Crystal record: Cu9Zn2 (C2/m)

The starting structure is a guess, made by putting other elements into another crystal's structure, and relaxing or resizing it with learned potentials.

How was it computed?
The geometry is from r2SCAN (500 eV cutoff) under symmetry constraints. Single-point runs followed with the hybrid HSE06. Values from the machine-learned potential MACE-MPA-0 follow a separate relaxation.

Computing times, on virtual CPUs of a shared AMD EPYC server
Method | k-points | One run
r2SCAN | 9×6×9 | 2.4 min on 2 CPUs
r2SCAN+rVV10 | 9×6×9 | 60 s on 2 CPUs
HSE06 | 9×6×9 | 1.7 min on 16 CPUs
MACE-MPA-0 | n/a | under 1 s on 1 CPU
One run is the wall time to compute the 11-atom cell from scratch, at fixed geometry with those k-points, plus any analysis of its bands, orbitals and charges, which differs between methods.

HSE06 tends to make a metal's bands too wide and its moments too large, so a GGA is often nearer to measurement. The density of states is a broadened average over interpolated bands, and can be 20% or more from the value at the Fermi level itself.

What does the calculation predict?
Property | r2SCAN | HSE06 | MACE-MPA-0
Formation energy (eV/atom) | −0.052 | n/a | −0.048
Volume per atom (Å³) | 11.78 | n/a | 12.35
Bulk modulus (GPa) | n/a | n/a | 121
Density of states within 0.4 eV of E_F (states/eV per atom) | 0.28 | 0.22 | n/a

It has no band gap in r2SCAN. It has none in HSE06 either.

What is known of its stability?
At 0 K, MACE-MPA-0 finds no imaginary vibration in a supercell of 22 atoms.

Where are the atoms?
{"space_group": "C2/m (No. 12)", "abc_angstrom": [13.01, 3.613, 5.715], "angles": [90, 105.23, 90], "sites": [["Cu", "2a", 0, 0, 0], ["Cu", "4i", 0.0896, 0, 0.4552], ["Cu", "4i", 0.8189, 0, 0.0943], ["Cu", "4i", 0.2735, 0, 0.3636], ["Cu", "4i", 0.454, 0, 0.2737], ["Zn", "4i", 0.637, 0, 0.1828]]}